Relaxed surfaces of Sc2SnBi2PbO12 (Cmm2)

Miller indices refer to the conventional cell with roughly a = 6.9 Å, b = 6.9 Å, c = 9.8 Å. A slab's termination, or an adsorbate's site, needn't be the most stable one. Unless it was free, the lattice is the bulk crystal's, which may come from another functional.

A (010) slab (6 Bi, 36 O, 3 Pb, 6 Sc and 3 Sn atoms), relaxed in r2SCAN+rVV10:
54
Lattice="6.8474 0 0 0 9.8555 0 0 0 24.3986" pbc="T T F"
O 0 4.972 7.417
O 0 1.67 7.476
O 0 8.176 7.535
Bi 0 3.318 8.636
O 2.151 3.339 8.601
O 4.696 3.339 8.601
O 2.13 6.575 8.625
O 4.718 6.575 8.625
Sc 0 9.81 8.573
O 2.124 9.8 8.566
O 4.724 9.8 8.566
Sn 0 6.577 8.671
Pb 3.424 1.654 8.797
Sc 3.424 4.941 8.886
Bi 3.424 8.182 8.862
O 0 1.7 10.087
O 0 4.972 10.065
O 0 8.144 10.12
O 3.424 1.655 10.899
O 3.424 4.985 10.861
O 3.424 8.188 10.891
Sc 3.424 0.005 12.199
Pb 0 1.638 12.199
Bi 3.424 3.319 12.199
O 1.385 3.383 12.199
O 5.462 3.383 12.199
Sc 0 4.973 12.199
O 1.392 6.543 12.199
O 5.455 6.543 12.199
Sn 3.424 6.577 12.199
Bi 0 8.187 12.199
O 1.377 9.796 12.199
O 5.471 9.796 12.199
O 3.424 1.655 13.499
O 3.424 4.985 13.538
O 3.424 8.188 13.508
O 0 1.7 14.312
O 0 4.972 14.333
O 0 8.144 14.279
Sc 3.424 4.941 15.513
Bi 3.424 8.182 15.536
Pb 3.424 1.654 15.602
Sn 0 6.577 15.727
Bi 0 3.318 15.762
O 2.151 3.339 15.798
O 4.696 3.339 15.798
O 2.13 6.575 15.774
O 4.718 6.575 15.774
Sc 0 9.81 15.825
O 2.124 9.8 15.833
O 4.724 9.8 15.833
O 0 1.67 16.923
O 0 8.176 16.864
O 0 4.972 16.982

A (100) slab (6 Bi, 36 O, 3 Pb, 6 Sc and 3 Sn atoms), relaxed in r2SCAN+rVV10:
54
Lattice="6.8497 0 0 0 9.8555 0 0 0 24.4561" pbc="T T F"
O 0 9.75 7.395
O 0 3.33 7.523
O 0 6.568 7.495
Pb 0 1.622 8.621
O 2.192 1.665 8.64
O 4.658 1.665 8.64
Sc 0 4.927 8.647
O 2.147 5.001 8.615
O 4.703 5.001 8.615
Bi 0 8.168 8.706
O 2.175 8.161 8.651
O 4.675 8.161 8.651
Bi 3.425 3.328 8.852
Sn 3.425 6.593 8.909
Sc 3.425 9.811 8.873
O 0 9.807 10.112
O 0 3.31 10.179
O 0 6.609 10.186
O 3.425 3.367 10.876
O 3.425 6.572 10.896
O 3.425 9.792 10.85
Sc 0 0.003 12.228
O 1.335 1.632 12.228
Pb 3.425 1.649 12.228
O 5.514 1.632 12.228
Bi 0 3.361 12.228
O 1.353 5.012 12.228
Sc 3.425 4.955 12.228
O 5.496 5.012 12.228
Sn 0 6.589 12.228
O 1.354 8.213 12.228
Bi 3.425 8.196 12.228
O 5.496 8.213 12.228
O 3.425 3.367 13.58
O 3.425 6.572 13.56
O 3.425 9.792 13.606
O 0 3.31 14.277
O 0 6.609 14.27
O 0 9.807 14.345
Sn 3.425 6.593 15.547
Bi 3.425 3.328 15.605
Sc 3.425 9.811 15.583
Bi 0 8.168 15.75
Pb 0 1.622 15.835
O 2.192 1.665 15.816
O 4.658 1.665 15.816
Sc 0 4.927 15.809
O 2.147 5.001 15.842
O 4.703 5.001 15.842
O 2.175 8.161 15.805
O 4.675 8.161 15.805
O 0 3.33 16.933
O 0 6.568 16.961
O 0 9.75 17.061

A (110) slab (6 Bi, 36 O, 3 Pb, 6 Sc and 3 Sn atoms), relaxed in r2SCAN+rVV10 with the first 24 atoms held:
54
Lattice="4.8426 0 0 0 9.8555 0 0 0 28.9008" pbc="T T F"
O 3.368 3.346 11.755
O 3.378 6.574 11.766
O 3.373 9.791 11.76
O 0.909 1.662 12.318
O 0.935 4.982 12.293
O 0.931 8.175 12.297
Bi 4.841 3.337 13.229
Sn 4.841 6.581 13.229
Sc 4.841 9.825 13.229
O 3.93 1.662 14.14
O 3.904 4.982 14.165
O 3.909 8.175 14.161
O 1.471 3.346 14.703
O 1.461 6.574 14.693
O 1.467 9.791 14.698
Pb 2.419 1.639 15.65
Sc 2.419 4.958 15.65
Bi 2.419 8.18 15.65
O 3.366 3.346 16.598
O 3.376 6.574 16.608
O 3.371 9.791 16.603
O 0.933 4.982 17.135
O 0.929 8.175 17.14
O 0.908 1.662 17.161
O 0.757 4.972 7.334
O 0.711 1.701 7.359
O 0.589 8.147 7.389
Sc 0.1 9.81 8.306
Bi 0.066 3.325 8.368
Sn 0.061 6.567 8.42
O 3.767 1.686 9.183
O 3.769 4.977 9.196
O 3.758 8.148 9.241
O 1.403 3.368 9.915
O 1.408 6.542 9.916
O 1.395 9.791 9.852
Pb 2.414 1.639 10.8
Sc 2.426 4.953 10.829
Bi 2.411 8.182 10.808
Bi 4.828 3.326 18.085
Sn 4.835 6.578 18.057
Sc 0.001 9.845 18.058
O 3.861 1.632 18.936
O 3.864 8.193 18.943
O 3.845 4.996 19.002
O 1.323 3.32 19.637
O 1.316 6.595 19.605
O 1.334 9.812 19.686
Sc 2.501 4.938 20.511
Bi 2.474 8.178 20.454
Pb 2.494 1.625 20.575
O 3.041 3.321 21.545
O 3.066 6.6 21.54
O 3.232 9.74 21.572

A (010) slab (10 Bi, 60 O, 5 Pb, 10 Sc and 5 Sn atoms), relaxed in r2SCAN+rVV10 with the first 24 atoms held:
90
Lattice="6.8474 0 0 0 9.8555 0 0 0 31.2483" pbc="T T F"
O 3.424 1.662 13.488
O 3.424 4.982 13.524
O 3.424 8.175 13.517
O 0 1.662 14.336
O 0 4.982 14.3
O 0 8.175 14.306
Pb 3.424 1.639 15.624
Bi 0 3.337 15.624
O 2.084 3.346 15.624
O 4.764 3.346 15.624
Sc 3.424 4.958 15.624
Sn 0 6.581 15.624
O 2.069 6.574 15.624
O 4.778 6.574 15.624
Bi 3.424 8.18 15.624
Sc 0 9.825 15.624
O 2.077 9.791 15.624
O 4.771 9.791 15.624
O 0 1.662 16.912
O 0 4.982 16.949
O 0 8.175 16.942
O 3.424 4.982 17.725
O 3.424 8.175 17.731
O 3.424 1.662 17.761
O 0 1.676 7.43
O 0 4.979 7.389
O 0 8.178 7.502
Sc 0 9.817 8.53
Bi 0 3.318 8.595
O 2.15 3.342 8.606
O 4.697 3.342 8.606
Sn 0 6.584 8.642
O 2.13 6.582 8.628
O 4.717 6.582 8.628
O 2.124 9.804 8.581
O 4.723 9.804 8.581
Pb 3.424 1.658 8.833
Sc 3.424 4.946 8.901
Bi 3.424 8.187 8.888
O 0 1.694 10.042
O 0 4.976 10.038
O 0 8.158 10.092
O 3.424 1.656 10.929
O 3.424 4.991 10.872
O 3.424 8.19 10.913
Sc 0 4.968 12.139
Pb 0 1.641 12.153
Bi 3.424 3.332 12.235
O 1.361 3.366 12.201
O 5.486 3.366 12.201
O 1.372 6.56 12.197
Sn 3.424 6.579 12.245
O 5.475 6.56 12.197
Bi 0 8.186 12.168
O 1.361 9.798 12.221
O 5.487 9.798 12.221
Sc 3.424 9.841 12.263
Bi 3.424 3.332 19.013
O 1.361 3.366 19.048
O 5.486 3.366 19.048
Sn 3.424 6.579 19.003
O 1.361 9.798 19.027
Sc 3.424 9.841 18.985
O 5.487 9.798 19.027
Pb 0 1.641 19.095
Sc 0 4.968 19.109
O 1.372 6.56 19.051
O 5.475 6.56 19.051
Bi 0 8.186 19.081
O 3.424 1.656 20.319
O 3.424 8.19 20.335
O 3.424 4.991 20.376
O 0 1.694 21.206
O 0 4.976 21.211
O 0 8.158 21.157
Sc 3.424 4.946 22.347
Pb 3.424 1.658 22.415
Bi 3.424 8.187 22.36
O 2.15 3.342 22.643
O 4.697 3.342 22.643
Sn 0 6.584 22.607
O 2.13 6.582 22.62
O 4.717 6.582 22.62
Bi 0 3.318 22.654
Sc 0 9.817 22.718
O 2.124 9.804 22.667
O 4.723 9.804 22.667
O 0 8.178 23.746
O 0 1.676 23.818
O 0 4.979 23.859
